Relaxed crystal structures

BaCrSiS4 (I-4), relaxed in r2SCAN+rVV10:
{"group": "I-4", "cell": {"a": 6.64, "c": 7.773}, "sites": [["Si", "2a", 0, 0, 0], ["Ba", "2b", 0, 0, 0.5], ["Cr", "2c", 0, 0.5, 0.25], ["S", "8g", 0.1729, 0.1994, 0.1578]]}

Al2CrS4 (I4/m), relaxed in r2SCAN+rVV10:
{"group": "I4/m", "cell": {"a": 6.987, "c": 6.049}, "sites": [["Cr", "2a", 0, 0, 0], ["Al", "4d", 0, 0.5, 0.25], ["S", "8h", 0.1556, 0.3139, 0]]}

Ca3CrS4 (Cmce), relaxed in r2SCAN+rVV10:
{"group": "Cmce", "cell": {"a": 10.883, "b": 7.937, "c": 7.938}, "sites": [["Cr", "4a", 0, 0, 0], ["Ca", "4b", 0.5, 0, 0], ["Ca", "8e", 0.25, 0.2491, 0.25], ["S", "8d", 0.2339, 0, 0], ["S", "8f", 0, 0.2217, 0.2215]]}

LaAlCrS4 (I-4), relaxed in r2SCAN+rVV10:
{"group": "I-4", "cell": {"a": 6.522, "c": 7.292}, "sites": [["Al", "2a", 0, 0, 0], ["La", "2b", 0, 0, 0.5], ["Cr", "2c", 0, 0.5, 0.25], ["S", "8g", 0.1962, 0.2031, 0.1784]]}

YAlCrS4 (I-4), relaxed in r2SCAN+rVV10:
{"group": "I-4", "cell": {"a": 6.467, "c": 6.931}, "sites": [["Al", "2a", 0, 0, 0], ["Y", "2b", 0, 0, 0.5], ["Cr", "2c", 0, 0.5, 0.25], ["S", "8g", 0.1991, 0.1989, 0.1901]]}

LaAlCrS4 (I4/mcm), relaxed in r2SCAN+rVV10:
{"group": "I4/mcm", "cell": {"a": 7.153, "c": 12.649}, "sites": [["La", "4a", 0, 0, 0.25], ["Al", "4b", 0, 0.5, 0.25], ["Cr", "4d", 0, 0.5, 0], ["S", "16l", 0.1695, 0.6695, 0.1354]]}

Al2CrS4 (P42/mcm), relaxed in r2SCAN+rVV10:
{"group": "P4_2/mcm", "cell": {"a": 5.048, "c": 12.004}, "sites": [["Cr", "2a", 0, 0, 0], ["Al", "4e", 0, 0.5, 0.25], ["S", "8o", 0.2554, 0.2554, 0.1354]]}

Al2CrSe2S2 (C2/m), relaxed in r2SCAN+rVV10:
{"group": "I2/m", "cell": {"a": 7.291, "b": 6.202, "c": 6.994, "beta": 87.28}, "sites": [["Cr", "2a", 0, 0, 0], ["Al", "4h", 0, 0.2444, 0.5], ["S", "4i", 0.149, 0, 0.3064], ["Se", "4i", 0.6782, 0, 0.1719]]}

SrCrSiS4 (I-4), relaxed in r2SCAN+rVV10:
{"group": "I-4", "cell": {"a": 6.488, "c": 7.46}, "sites": [["Si", "2a", 0, 0, 0], ["Sr", "2b", 0, 0, 0.5], ["Cr", "2c", 0, 0.5, 0.25], ["S", "8g", 0.1858, 0.1953, 0.1645]]}

CaCrSiS4 (I-4), relaxed in r2SCAN+rVV10:
{"group": "I-4", "cell": {"a": 6.414, "c": 7.148}, "sites": [["Si", "2a", 0, 0, 0], ["Ca", "2b", 0, 0, 0.5], ["Cr", "2c", 0, 0.5, 0.25], ["S", "8g", 0.1921, 0.1925, 0.1718]]}
